Relaxed structures from a DFT study of these cases:
- the reaction Cu* + CNCH3(g) → Cu(CNCH3)* at a top Cu atom (originally bonded to 3 Cl) on CuCl(110)
- the reaction Cu(CNCH3)* + Cl* → Cu vacancy + CuCl(CNCH3)(g) at a top Cu atom (originally bonded to 3 Cl) on CuCl(110)
- the reaction Cu* + Cl* → Cu vacancy + CuCl(g) at a top Cu atom (originally bonded to 3 Cl) on CuCl(110)
- the reaction Cu* + Cl* + CNCH3(g) → Cu vacancy + CuCl(CNCH3)(g) at a top Cu atom (originally bonded to 3 Cl) on CuCl(110)
- the vacancy left by removing a top Cu atom (originally bonded to 3 Cl) and 1 Cl on CuCl(110)
- the etch reaction CuCl(s) + CNCH3(g) → CuCl(CNCH3)(g) of bulk CuCl (F-43m)
- a top Cu atom (originally bonded to 3 Cl) carrying 1 CNCH3 on CuCl(110)

They can include metastable forms and reference structures, such as a clean host or a free molecule. Learned potentials proposed many of the starting structures, and made any amorphous part.

A slab (40 Cl and 40 Cu atoms), relaxed in r2SCAN+rVV10 with the first 32 atoms held:
80
Lattice="13.0353 0 0 -4.3451 12.2898 0 0 0 27.5" pbc="T T F"
Cl 12.092 0.632 6
Cl 7.573 3.756 6.148
Cl -0.889 9.803 6.06
Cl 0.627 3.82 6.333
Cl 3.107 6.953 6.313
Cl 5.099 0.715 6.448
Cl 9.608 7.147 6.45
Cl 5.309 10.296 6.463
Cu 8.016 5.711 7.099
Cu 1.366 5.764 7.077
Cu 10.294 0.225 7.222
Cu 11.758 2.483 7.181
Cu 5.871 2.699 7.224
Cu 3.611 8.974 7.188
Cu -2.691 9.455 7.328
Cu -1.094 11.67 7.266
Cu 2.145 3.43 7.918
Cu 6.045 8.844 7.964
Cu 6.531 0.424 8.143
Cu -1.965 7.074 8.071
Cl 1.945 0.923 8.221
Cl 4.275 4.064 8.2
Cu 4.342 6.754 8.201
Cu 12.612 0.35 8.257
Cu 8.169 3.28 8.26
Cl 10.572 4.003 8.264
Cu -0.366 9.421 8.283
Cl 8.449 10.142 8.255
Cl 1.986 10.181 8.281
Cl 8.697 0.835 8.622
Cl 6.624 6.789 8.587
Cl 0.17 7.002 8.607
Cu 11.752 2.783 9.733
Cu 5.505 2.936 9.757
Cu 3.27 9.052 9.762
Cu -1.287 12.082 9.822
Cu -3.193 9.367 9.863
Cl 0.973 3.735 10.022
Cl 5.421 9.913 10.128
Cl 5.303 0.697 10.193
Cl 9.869 6.976 10.184
Cl 3.234 6.84 10.269
Cl 11.876 0.631 10.382
Cl 7.584 3.808 10.37
Cl -1.023 9.907 10.414
Cu 1.103 5.91 10.735
Cu 5.312 12.114 10.717
Cu 7.871 6.074 10.778
Cl 2.266 0.774 11.913
Cl 4.294 3.722 11.856
Cl 11.072 3.876 11.927
Cl 2.263 10.035 11.941
Cl 8.647 9.966 11.955
Cu 1.855 3.569 12.079
Cl 6.324 6.997 12.197
Cu 6.283 9.498 12.183
Cu 6.091 0.19 12.267
Cl 8.433 0.879 12.286
Cu 10.499 6.254 12.272
Cl -0.146 7.034 12.273
Cu 8.932 4.009 12.435
Cu 3.953 5.87 12.378
Cu 0.197 0.313 12.481
Cu 0.188 9.539 12.579
Cu 5.366 11.632 13.238
Cu -0.489 2.662 13.302
Cu 5.734 2.712 13.298
Cu 1.548 5.839 13.261
Cu 8.16 6.331 13.288
Cu 9.7 8.535 13.258
Cu 3.937 9.377 13.253
Cu -0.642 11.887 13.279
Cl 11.674 0.702 13.974
Cl 7.41 4.035 14.018
Cl 3.225 7.197 14.009
Cl -1.427 9.917 14.042
Cl 1.204 3.799 14.208
Cl 5.327 0.763 14.306
Cl 5.781 9.801 14.421
Cl 9.987 6.736 14.499

A slab (2 C, 40 Cl, 40 Cu, 3 H and 1 N atoms), relaxed in r2SCAN+rVV10 with the first 32 atoms held:
86
Lattice="13.0353 0 0 -4.3451 12.2898 0 0 0 27.5" pbc="T T F"
Cl 12.092 0.632 6
Cl 7.573 3.756 6.148
Cl -0.889 9.803 6.06
Cl 0.627 3.82 6.333
Cl 3.107 6.953 6.313
Cl 5.099 0.715 6.448
Cl 9.608 7.147 6.45
Cl 5.309 10.296 6.463
Cu 8.016 5.711 7.099
Cu 1.366 5.764 7.077
Cu 10.294 0.225 7.222
Cu 11.758 2.483 7.181
Cu 5.871 2.699 7.224
Cu 3.611 8.974 7.188
Cu -2.691 9.455 7.328
Cu -1.094 11.67 7.266
Cu 2.145 3.43 7.918
Cu 6.045 8.844 7.964
Cu 6.531 0.424 8.143
Cu -1.965 7.074 8.071
Cl 1.945 0.923 8.221
Cl 4.275 4.064 8.2
Cu 4.342 6.754 8.201
Cu 12.612 0.35 8.257
Cu 8.169 3.28 8.26
Cl 10.572 4.003 8.264
Cu -0.366 9.421 8.283
Cl 8.449 10.142 8.255
Cl 1.986 10.181 8.281
Cl 8.697 0.835 8.622
Cl 6.624 6.789 8.587
Cl 0.17 7.002 8.607
Cu 11.823 2.817 9.724
Cu 5.525 2.9 9.722
Cu 3.301 9.001 9.707
Cu -3.207 9.331 9.86
Cu -1.233 12.195 9.869
Cl 0.989 3.755 10.05
Cl 5.43 9.909 10.132
Cl 5.335 0.686 10.223
Cl 9.85 6.97 10.179
Cl 3.261 6.815 10.289
Cl 11.855 0.646 10.375
Cl 7.584 3.817 10.366
Cl -1.056 9.966 10.39
Cu 1.088 5.955 10.693
Cu 5.289 12.103 10.727
Cu 7.85 6.088 10.808
Cl 4.42 3.712 11.85
Cl 2.203 0.852 11.926
Cl 11.027 3.891 11.895
Cl 2.282 9.952 11.886
Cl 8.633 9.975 11.949
Cu 2.128 3.65 12.06
Cl 6.327 6.998 12.245
Cl -0.171 7.077 12.237
Cu 6.281 9.475 12.192
Cl 8.417 0.836 12.303
Cu 10.491 6.265 12.271
Cu 1.753 12.18 12.325
Cu 0.137 0.248 12.434
Cu 8.874 3.958 12.394
Cu 3.945 5.794 12.471
Cu 0.17 9.693 12.544
Cu 1.498 5.84 13.211
Cu 9.709 8.56 13.243
Cu 3.945 9.393 13.248
Cu -0.721 2.573 13.275
Cu 8.163 6.259 13.328
Cu 5.371 11.607 13.253
Cu -0.649 12.004 13.298
Cl 11.673 0.597 14.03
Cl 1.008 3.784 14.041
Cl 3.159 7.201 14.006
Cl -1.438 10.017 14.022
Cl 5.332 0.986 14.13
Cu 5.221 3.375 14.1
Cl 7.471 4.054 14.083
Cl 5.762 9.761 14.449
Cl 10.01 6.782 14.496
C 4.186 4.098 15.415
N 3.498 4.569 16.225
H 1.967 5.893 16.496
C 2.57 5.197 17.08
H 1.924 4.445 17.532
H 3.098 5.743 17.861

A slab (2 C, 40 Cl, 40 Cu, 3 H and 1 N atoms), relaxed in r2SCAN+rVV10 with the first 32 atoms held:
86
Lattice="13.0353 0 0 -4.3451 12.2898 0 0 0 27.5" pbc="T T F"
Cl 12.092 0.632 6
Cl 7.573 3.756 6.148
Cl -0.889 9.803 6.06
Cl 0.627 3.82 6.333
Cl 3.107 6.953 6.313
Cl 5.099 0.715 6.448
Cl 9.608 7.147 6.45
Cl 5.309 10.296 6.463
Cu 8.016 5.711 7.099
Cu 1.366 5.764 7.077
Cu 10.294 0.225 7.222
Cu 11.758 2.483 7.181
Cu 5.871 2.699 7.224
Cu 3.611 8.974 7.188
Cu -2.691 9.455 7.328
Cu -1.094 11.67 7.266
Cu 2.145 3.43 7.918
Cu 6.045 8.844 7.964
Cu 6.531 0.424 8.143
Cu -1.965 7.074 8.071
Cl 1.945 0.923 8.221
Cl 4.275 4.064 8.2
Cu 4.342 6.754 8.201
Cu 12.612 0.35 8.257
Cu 8.169 3.28 8.26
Cl 10.572 4.003 8.264
Cu -0.366 9.421 8.283
Cl 8.449 10.142 8.255
Cl 1.986 10.181 8.281
Cl 8.697 0.835 8.622
Cl 6.624 6.789 8.587
Cl 0.17 7.002 8.607
Cu 5.446 2.843 9.721
Cu 11.836 2.819 9.716
Cu 3.251 8.997 9.731
Cu 3.28 0.109 9.872
Cu -3.238 9.299 9.868
Cl 1.001 3.734 10.049
Cl 9.834 6.985 10.194
Cl 5.402 9.889 10.162
Cl 5.468 0.665 10.278
Cl 7.544 3.847 10.339
Cl 3.256 6.804 10.275
Cl 11.832 0.647 10.351
Cl -1.107 10.059 10.352
Cu 1.122 5.924 10.695
Cu 5.125 12.034 10.723
Cu 7.837 6.095 10.826
Cl 2.177 0.884 11.917
Cl 4.462 3.699 11.888
Cl 11.053 3.889 11.885
Cl 2.063 9.849 11.878
Cl 8.618 10.005 11.947
Cu 2.188 3.651 12.05
Cl -0.218 6.959 12.242
Cl 6.287 7.015 12.232
Cu 6.27 9.476 12.239
Cu 0.084 0.169 12.333
Cl 8.773 1.208 12.274
Cu 8.862 3.905 12.339
Cu 10.35 6.126 12.29
Cu 3.968 5.811 12.422
Cu -0.305 9.26 12.392
Cu 2.861 11.886 12.389
Cu -0.752 2.504 13.248
Cu 1.557 5.814 13.23
Cu 3.81 9.56 13.198
Cu 5.364 11.683 13.241
Cu -0.623 12.233 13.197
Cu -2.851 9.154 13.303
Cu 7.997 6.046 13.381
Cl 5.69 0.69 13.886
Cl 0.983 3.75 13.991
Cl 3.169 7.195 13.991
Cl 11.736 0.533 14.065
Cu 5.306 2.961 14.101
Cl 7.497 3.942 14.111
Cl 9.766 7.125 14.24
Cl -1.129 10.246 14.221
Cl 5.615 9.799 14.438
C 4.249 3.762 15.353
N 3.586 4.344 16.11
H 1.699 4.932 16.627
H 2.981 6.137 16.89
C 2.729 5.079 16.954
H 2.839 4.733 17.982

A slab (2 C, 40 Cl, 40 Cu, 3 H and 1 N atoms), relaxed in r2SCAN+rVV10 with the first 32 atoms held:
86
Lattice="13.0353 0 0 -4.3451 12.2898 0 0 0 27.5" pbc="T T F"
Cl 12.092 0.632 6
Cl 7.573 3.756 6.148
Cl -0.889 9.803 6.06
Cl 0.627 3.82 6.333
Cl 3.107 6.953 6.313
Cl 5.099 0.715 6.448
Cl 9.608 7.147 6.45
Cl 5.309 10.296 6.463
Cu 8.016 5.711 7.099
Cu 1.366 5.764 7.077
Cu 10.294 0.225 7.222
Cu 11.758 2.483 7.181
Cu 5.871 2.699 7.224
Cu 3.611 8.974 7.188
Cu -2.691 9.455 7.328
Cu -1.094 11.67 7.266
Cu 2.145 3.43 7.918
Cu 6.045 8.844 7.964
Cu 6.531 0.424 8.143
Cu -1.965 7.074 8.071
Cl 1.945 0.923 8.221
Cl 4.275 4.064 8.2
Cu 4.342 6.754 8.201
Cu 12.612 0.35 8.257
Cu 8.169 3.28 8.26
Cl 10.572 4.003 8.264
Cu -0.366 9.421 8.283
Cl 8.449 10.142 8.255
Cl 1.986 10.181 8.281
Cl 8.697 0.835 8.622
Cl 6.624 6.789 8.587
Cl 0.17 7.002 8.607
Cu 11.863 2.832 9.712
Cu 5.555 2.893 9.699
Cu 3.24 8.93 9.687
Cu -3.199 9.326 9.851
Cu -1.217 12.217 9.867
Cl 0.997 3.765 10.066
Cl 5.413 9.893 10.133
Cl 5.347 0.683 10.236
Cl 9.844 6.974 10.174
Cl 3.319 6.802 10.329
Cl 11.843 0.653 10.371
Cl 7.603 3.819 10.372
Cl -1.054 9.982 10.391
Cu 1.189 5.989 10.655
Cu 5.278 12.076 10.727
Cu 7.824 6.103 10.798
Cl 4.419 3.786 11.711
Cl 2.197 0.872 11.93
Cl 11.019 3.918 11.863
Cl 2.283 9.951 11.91
Cl 8.654 9.978 11.956
Cu 2.199 3.618 12.096
Cl -0.138 7.076 12.203
Cu 6.298 9.436 12.171
Cl 8.427 0.81 12.322
Cu 10.556 6.3 12.252
Cl 6.372 6.996 12.295
Cu 1.777 12.196 12.325
Cu 0.12 0.203 12.388
Cu 8.872 4.067 12.379
Cu 0.163 9.679 12.531
Cu -0.843 2.517 13.211
Cu 1.504 5.82 13.205
Cu 3.965 9.342 13.221
Cu 5.387 11.567 13.245
Cu -0.646 12.011 13.248
Cu 8.248 6.402 13.307
Cu 9.78 8.59 13.252
Cu 3.95 5.182 13.536
Cu 5.392 3.284 13.943
Cl 11.694 0.549 14.042
Cl 0.916 3.755 13.964
Cl 3.119 7.185 14.046
Cl -1.406 10.035 14.044
Cl 7.553 4.052 14.134
Cl 5.33 0.985 14.156
Cl 5.761 9.723 14.446
Cl 10.088 6.786 14.495
C 4.151 4.061 15.155
N 3.594 3.955 16.182
H 1.715 3.935 16.981
C 2.755 3.889 17.31
H 2.924 2.951 17.841
H 2.968 4.725 17.976

A slab (2 C, 40 Cl, 40 Cu, 3 H and 1 N atoms), relaxed in r2SCAN+rVV10 with the first 32 atoms held:
86
Lattice="13.0353 0 0 -4.3451 12.2898 0 0 0 27.5" pbc="T T F"
Cl 12.092 0.632 6
Cl 7.573 3.756 6.148
Cl -0.889 9.803 6.06
Cl 0.627 3.82 6.333
Cl 3.107 6.953 6.313
Cl 5.099 0.715 6.448
Cl 9.608 7.147 6.45
Cl 5.309 10.296 6.463
Cu 8.016 5.711 7.099
Cu 1.366 5.764 7.077
Cu 10.294 0.225 7.222
Cu 11.758 2.483 7.181
Cu 5.871 2.699 7.224
Cu 3.611 8.974 7.188
Cu -2.691 9.455 7.328
Cu -1.094 11.67 7.266
Cu 2.145 3.43 7.918
Cu 6.045 8.844 7.964
Cu 6.531 0.424 8.143
Cu -1.965 7.074 8.071
Cl 1.945 0.923 8.221
Cl 4.275 4.064 8.2
Cu 4.342 6.754 8.201
Cu 12.612 0.35 8.257
Cu 8.169 3.28 8.26
Cl 10.572 4.003 8.264
Cu -0.366 9.421 8.283
Cl 8.449 10.142 8.255
Cl 1.986 10.181 8.281
Cl 8.697 0.835 8.622
Cl 6.624 6.789 8.587
Cl 0.17 7.002 8.607
Cu 5.46 2.839 9.709
Cu 11.817 2.807 9.726
Cu 3.238 8.941 9.703
Cu 3.254 0.115 9.903
Cu -3.222 9.331 9.864
Cl 0.985 3.725 10.067
Cl 5.38 9.907 10.134
Cl 9.834 6.991 10.172
Cl 5.457 0.669 10.257
Cl 7.531 3.873 10.336
Cl 3.273 6.767 10.285
Cl -1.103 10.059 10.348
Cl 11.843 0.637 10.365
Cu 1.116 5.923 10.693
Cu 7.813 6.135 10.797
Cu 5.075 12.032 10.758
Cl 2.121 9.812 11.822
Cl 4.441 3.717 11.87
Cl 10.958 3.938 11.885
Cl 2.253 0.861 11.995
Cl 8.595 9.981 11.955
Cu 2.162 3.704 12.087
Cl -0.208 7.036 12.206
Cl 6.291 7.054 12.237
Cu 6.241 9.539 12.21
Cu 0.133 0.272 12.33
Cl 8.787 1.244 12.297
Cu 10.441 6.285 12.269
Cu 8.77 4.076 12.371
Cu -0.08 9.431 12.429
Cu 2.921 11.86 12.399
Cu 3.949 5.782 12.508
Cu -0.82 2.574 13.217
Cu 1.527 5.901 13.243
Cu 3.83 9.536 13.215
Cu -0.583 11.883 13.203
Cu 8.133 6.402 13.312
Cu 9.707 8.594 13.265
Cu 5.365 11.717 13.264
Cl 5.686 0.48 13.811
Cl 0.897 3.846 13.975
Cl 3.186 7.222 14.011
Cl 11.772 0.581 14.057
Cu 5.33 3.227 14.061
Cl 7.389 4.125 14.117
Cl -1.496 10.002 14.063
Cl 5.647 9.835 14.439
Cl 9.981 6.774 14.499
C 3.991 2.702 15.185
N 3.145 2.144 15.753
H 1.141 1.771 15.935
H 2.201 0.343 15.975
C 2.092 1.38 16.298
H 2.12 1.43 17.386

A slab (39 Cl and 39 Cu atoms), relaxed in r2SCAN+rVV10 with the first 32 atoms held:
78
Lattice="13.0353 0 0 -4.3451 12.2898 0 0 0 27.5" pbc="T T F"
Cl 12.092 0.632 6
Cl 7.573 3.756 6.148
Cl -0.889 9.803 6.06
Cl 0.627 3.82 6.333
Cl 3.107 6.953 6.313
Cl 5.099 0.715 6.448
Cl 9.608 7.147 6.45
Cl 5.309 10.296 6.463
Cu 8.016 5.711 7.099
Cu 1.366 5.764 7.077
Cu 10.294 0.225 7.222
Cu 11.758 2.483 7.181
Cu 5.871 2.699 7.224
Cu 3.611 8.974 7.188
Cu -2.691 9.455 7.328
Cu -1.094 11.67 7.266
Cu 2.145 3.43 7.918
Cu 6.045 8.844 7.964
Cu 6.531 0.424 8.143
Cu -1.965 7.074 8.071
Cl 1.945 0.923 8.221
Cl 4.275 4.064 8.2
Cu 4.342 6.754 8.201
Cu 12.612 0.35 8.257
Cu 8.169 3.28 8.26
Cl 10.572 4.003 8.264
Cu -0.366 9.421 8.283
Cl 8.449 10.142 8.255
Cl 1.986 10.181 8.281
Cl 8.697 0.835 8.622
Cl 6.624 6.789 8.587
Cl 0.17 7.002 8.607
Cu 11.828 2.814 9.717
Cu 3.241 9.008 9.743
Cu 3.366 0.112 9.78
Cu 5.45 2.903 9.778
Cu -3.225 9.241 9.823
Cl 0.978 3.737 10.05
Cl 5.406 9.931 10.125
Cl 9.828 6.935 10.17
Cl 5.492 0.674 10.307
Cl 3.288 6.823 10.283
Cl 11.86 0.635 10.383
Cl 7.583 3.807 10.355
Cl -1.126 10.031 10.371
Cu 1.178 5.946 10.683
Cu 5.26 12.135 10.688
Cu 7.869 6.008 10.912
Cl 2.211 0.878 11.839
Cl 4.442 3.719 11.873
Cl 11.012 3.846 11.87
Cl 2.012 9.762 11.904
Cl 8.588 9.957 11.943
Cu 2.213 3.819 12.038
Cu 3.103 11.616 11.989
Cl -0.259 6.943 12.212
Cl 6.335 7.04 12.246
Cu 6.197 9.453 12.199
Cl 8.596 1.134 12.331
Cu 10.385 6.199 12.291
Cu 0.169 0.221 12.434
Cu 8.928 3.982 12.546
Cu 3.986 5.779 12.501
Cu -0.903 9.151 12.472
Cu 9.538 8.452 13.176
Cu 3.798 9.425 13.204
Cu -1.782 11.546 13.165
Cu 5.367 11.655 13.21
Cu -0.74 2.561 13.297
Cu 1.537 5.909 13.263
Cu 8.096 6.229 13.452
Cl 11.698 0.56 14.023
Cl 0.992 3.803 13.966
Cl 3.207 7.192 14.028
Cl 7.457 4.133 14.118
Cl 5.628 9.79 14.416
Cl 10.014 6.836 14.53
Cl -1.25 9.988 14.484

A slab (39 Cl and 39 Cu atoms), relaxed in r2SCAN+rVV10 with the first 32 atoms held:
78
Lattice="13.0353 0 0 -4.3451 12.2898 0 0 0 27.5" pbc="T T F"
Cl 12.092 0.632 6
Cl 7.573 3.756 6.148
Cl -0.889 9.803 6.06
Cl 0.627 3.82 6.333
Cl 3.107 6.953 6.313
Cl 5.099 0.715 6.448
Cl 9.608 7.147 6.45
Cl 5.309 10.296 6.463
Cu 8.016 5.711 7.099
Cu 1.366 5.764 7.077
Cu 10.294 0.225 7.222
Cu 11.758 2.483 7.181
Cu 5.871 2.699 7.224
Cu 3.611 8.974 7.188
Cu -2.691 9.455 7.328
Cu -1.094 11.67 7.266
Cu 2.145 3.43 7.918
Cu 6.045 8.844 7.964
Cu 6.531 0.424 8.143
Cu -1.965 7.074 8.071
Cl 1.945 0.923 8.221
Cl 4.275 4.064 8.2
Cu 4.342 6.754 8.201
Cu 12.612 0.35 8.257
Cu 8.169 3.28 8.26
Cl 10.572 4.003 8.264
Cu -0.366 9.421 8.283
Cl 8.449 10.142 8.255
Cl 1.986 10.181 8.281
Cl 8.697 0.835 8.622
Cl 6.624 6.789 8.587
Cl 0.17 7.002 8.607
Cu 11.811 2.824 9.75
Cu 3.262 9.02 9.748
Cu 5.09 2.754 9.802
Cu -1.418 11.945 9.806
Cu -3.094 9.628 9.859
Cl 0.993 3.714 10.037
Cl 9.888 7.089 10.127
Cl 5.445 9.877 10.126
Cl 5.305 0.577 10.212
Cl 7.425 3.817 10.337
Cl 3.288 6.801 10.268
Cl 11.84 0.644 10.372
Cl -0.931 9.847 10.466
Cu 7.871 6.165 10.585
Cu 1.163 5.89 10.727
Cu 5.278 12.061 10.745
Cu 9.181 4.224 11.541
Cl 2.157 0.681 11.874
Cl 4.362 3.569 11.925
Cl 2.331 9.899 11.891
Cl 8.659 9.913 11.961
Cu 2.069 3.613 12.057
Cl 11.229 3.857 12.078
Cu 10.687 6.259 12.119
Cl 6.376 6.897 12.199
Cl -0.104 7.038 12.236
Cu 6.268 9.444 12.192
Cu 6.007 0.14 12.319
Cl 8.397 0.82 12.291
Cu 3.813 5.654 12.366
Cu 0.108 0.086 12.478
Cu 0.297 9.864 12.712
Cu 8.348 6.551 13.014
Cu 1.451 5.783 13.288
Cu 9.937 8.598 13.259
Cu 3.928 9.245 13.274
Cu 5.24 11.522 13.256
Cu -0.667 12.168 13.287
Cu -0.42 2.383 13.513
Cl 11.625 0.513 14.03
Cl 3.237 7.058 13.987
Cl -1.407 9.959 14.073
Cl 1.188 3.711 14.158
Cl 5.448 0.448 14.422
Cl 10.007 6.635 14.378
Cl 5.768 9.701 14.424

A slab (39 Cl and 39 Cu atoms), relaxed in r2SCAN+rVV10 with the first 32 atoms held:
78
Lattice="13.0353 0 0 -4.3451 12.2898 0 0 0 27.5" pbc="T T F"
Cl 12.092 0.632 6
Cl 7.573 3.756 6.148
Cl -0.889 9.803 6.06
Cl 0.627 3.82 6.333
Cl 3.107 6.953 6.313
Cl 5.099 0.715 6.448
Cl 9.608 7.147 6.45
Cl 5.309 10.296 6.463
Cu 8.016 5.711 7.099
Cu 1.366 5.764 7.077
Cu 10.294 0.225 7.222
Cu 11.758 2.483 7.181
Cu 5.871 2.699 7.224
Cu 3.611 8.974 7.188
Cu -2.691 9.455 7.328
Cu -1.094 11.67 7.266
Cu 2.145 3.43 7.918
Cu 6.045 8.844 7.964
Cu 6.531 0.424 8.143
Cu -1.965 7.074 8.071
Cl 1.945 0.923 8.221
Cl 4.275 4.064 8.2
Cu 4.342 6.754 8.201
Cu 12.612 0.35 8.257
Cu 8.169 3.28 8.26
Cl 10.572 4.003 8.264
Cu -0.366 9.421 8.283
Cl 8.449 10.142 8.255
Cl 1.986 10.181 8.281
Cl 8.697 0.835 8.622
Cl 6.624 6.789 8.587
Cl 0.17 7.002 8.607
Cu 11.802 2.789 9.717
Cu 3.302 9.051 9.742
Cu 5.477 2.956 9.792
Cu -3.046 9.53 9.82
Cu -1.409 11.873 9.762
Cl 0.939 3.786 10.044
Cl 9.807 7.018 10.149
Cl 5.452 9.927 10.116
Cl 5.288 0.695 10.177
Cl 3.292 6.823 10.258
Cl 11.857 0.625 10.382
Cl 7.569 3.816 10.354
Cl -0.908 9.824 10.526
Cu 1.162 6.043 10.682
Cu 5.276 12.112 10.727
Cu 7.813 6.087 10.793
Cl 2.091 0.745 11.773
Cl 4.389 3.681 11.883
Cl 10.893 3.748 11.886
Cl 2.353 9.947 11.911
Cl 8.666 9.964 11.922
Cu 2.155 3.849 12.001
Cu 0.978 8.287 11.974
Cu 6.079 0.425 12.246
Cu 10.059 5.965 12.193
Cl 6.241 7.005 12.178
Cu 6.304 9.54 12.186
Cl 8.428 0.906 12.291
Cl -0.436 6.704 12.305
Cu 0.058 0.367 12.53
Cu 4.029 5.78 12.481
Cu 8.803 3.643 12.589
Cu 9.106 8.193 13.049
Cu 3.733 0.504 13.101
Cu 1.592 6.017 13.217
Cu 4.004 9.418 13.273
Cu 5.369 11.658 13.26
Cu -0.691 2.691 13.356
Cu 7.838 5.939 13.386
Cl 1.072 3.859 13.998
Cl 11.612 0.713 14.091
Cl 7.293 3.889 14.118
Cl 3.294 7.187 14.063
Cl 5.404 0.211 14.346
Cl 9.779 6.72 14.432
Cl 5.831 9.81 14.439

A slab (39 Cl and 39 Cu atoms), relaxed in r2SCAN+rVV10 with the first 32 atoms held:
78
Lattice="13.0353 0 0 -4.3451 12.2898 0 0 0 27.5" pbc="T T F"
Cl 12.092 0.632 6
Cl 7.573 3.756 6.148
Cl -0.889 9.803 6.06
Cl 0.627 3.82 6.333
Cl 3.107 6.953 6.313
Cl 5.099 0.715 6.448
Cl 9.608 7.147 6.45
Cl 5.309 10.296 6.463
Cu 8.016 5.711 7.099
Cu 1.366 5.764 7.077
Cu 10.294 0.225 7.222
Cu 11.758 2.483 7.181
Cu 5.871 2.699 7.224
Cu 3.611 8.974 7.188
Cu -2.691 9.455 7.328
Cu -1.094 11.67 7.266
Cu 2.145 3.43 7.918
Cu 6.045 8.844 7.964
Cu 6.531 0.424 8.143
Cu -1.965 7.074 8.071
Cl 1.945 0.923 8.221
Cl 4.275 4.064 8.2
Cu 4.342 6.754 8.201
Cu 12.612 0.35 8.257
Cu 8.169 3.28 8.26
Cl 10.572 4.003 8.264
Cu -0.366 9.421 8.283
Cl 8.449 10.142 8.255
Cl 1.986 10.181 8.281
Cl 8.697 0.835 8.622
Cl 6.624 6.789 8.587
Cl 0.17 7.002 8.607
Cu 11.828 2.821 9.716
Cu 3.288 8.998 9.702
Cu 3.385 0.152 9.776
Cu 5.466 2.913 9.778
Cu 9.779 9.188 9.821
Cl 0.973 3.747 10.043
Cl 5.417 9.919 10.146
Cl 9.84 6.926 10.214
Cl 5.512 0.676 10.32
Cl 3.254 6.825 10.274
Cl -1.142 10.065 10.334
Cl 11.864 0.651 10.38
Cl 7.603 3.773 10.368
Cu 1.128 5.954 10.702
Cu 5.275 12.126 10.677
Cu 7.903 5.958 10.952
Cl 2.22 0.879 11.856
Cl 4.434 3.728 11.859
Cl 11.035 3.837 11.909
Cl 1.991 9.755 11.922
Cl 8.576 9.941 11.897
Cu 2.209 3.821 12.021
Cu 3.125 11.593 12.001
Cl -0.267 6.957 12.25
Cl 6.313 6.992 12.223
Cu 6.209 9.379 12.219
Cl 8.637 1.098 12.349
Cu 0.214 0.029 12.404
Cu 10.337 6.091 12.357
Cu -0.466 9.282 12.366
Cu 3.986 5.806 12.465
Cu 8.962 3.895 12.618
Cu -1.692 11.505 13.121
Cu 3.803 9.392 13.216
Cu 5.399 11.608 13.207
Cu -0.69 2.495 13.292
Cu 1.532 5.895 13.255
Cu -2.891 9.323 13.342
Cu 8.005 6.04 13.519
Cl 11.753 0.5 14.005
Cl 1.012 3.778 13.961
Cl 3.199 7.182 14.034
Cl 7.418 3.988 14.136
Cl 9.742 7.245 14.236
Cl 5.638 9.758 14.427
Cl -0.993 10 14.473

A slab (39 Cl and 39 Cu atoms), relaxed in r2SCAN+rVV10 with the first 32 atoms held:
78
Lattice="13.0353 0 0 -4.3451 12.2898 0 0 0 27.5" pbc="T T F"
Cl 12.092 0.632 6
Cl 7.573 3.756 6.148
Cl -0.889 9.803 6.06
Cl 0.627 3.82 6.333
Cl 3.107 6.953 6.313
Cl 5.099 0.715 6.448
Cl 9.608 7.147 6.45
Cl 5.309 10.296 6.463
Cu 8.016 5.711 7.099
Cu 1.366 5.764 7.077
Cu 10.294 0.225 7.222
Cu 11.758 2.483 7.181
Cu 5.871 2.699 7.224
Cu 3.611 8.974 7.188
Cu -2.691 9.455 7.328
Cu -1.094 11.67 7.266
Cu 2.145 3.43 7.918
Cu 6.045 8.844 7.964
Cu 6.531 0.424 8.143
Cu -1.965 7.074 8.071
Cl 1.945 0.923 8.221
Cl 4.275 4.064 8.2
Cu 4.342 6.754 8.201
Cu 12.612 0.35 8.257
Cu 8.169 3.28 8.26
Cl 10.572 4.003 8.264
Cu -0.366 9.421 8.283
Cl 8.449 10.142 8.255
Cl 1.986 10.181 8.281
Cl 8.697 0.835 8.622
Cl 6.624 6.789 8.587
Cl 0.17 7.002 8.607
Cu 11.837 2.825 9.713
Cu 3.291 9.004 9.706
Cu 3.395 0.187 9.779
Cu 5.458 2.912 9.782
Cu -3.235 9.187 9.808
Cl 0.979 3.747 10.047
Cl 9.839 6.926 10.212
Cl 5.413 9.926 10.15
Cl 5.52 0.677 10.324
Cl 3.254 6.825 10.274
Cl -1.139 10.082 10.331
Cl 11.874 0.652 10.382
Cl 7.601 3.777 10.366
Cu 1.128 5.948 10.709
Cu 5.289 12.137 10.682
Cu 7.902 5.961 10.958
Cl 2.217 0.895 11.86
Cl 4.443 3.722 11.866
Cl 11.026 3.851 11.895
Cl 2.002 9.76 11.923
Cl 8.569 9.91 11.885
Cu 2.216 3.806 12.029
Cu 3.161 11.581 12.024
Cl 6.308 6.99 12.226
Cu 6.199 9.374 12.224
Cl -0.262 6.966 12.251
Cl 8.647 1.106 12.357
Cu 10.336 6.108 12.358
Cu -0.47 9.296 12.355
Cu -4.109 12.236 12.379
Cu 3.982 5.805 12.454
Cu 8.941 3.911 12.588
Cu -1.691 11.519 13.122
Cu 3.8 9.373 13.23
Cu 5.443 11.626 13.214
Cu -0.729 2.521 13.275
Cu 1.526 5.881 13.263
Cu -2.89 9.344 13.347
Cu 8.012 6.052 13.527
Cl 11.791 0.503 13.986
Cl 1.001 3.77 13.959
Cl 3.195 7.172 14.038
Cl 7.424 3.998 14.137
Cl 9.745 7.259 14.239
Cl 5.638 9.762 14.43
Cl -0.986 10.008 14.467
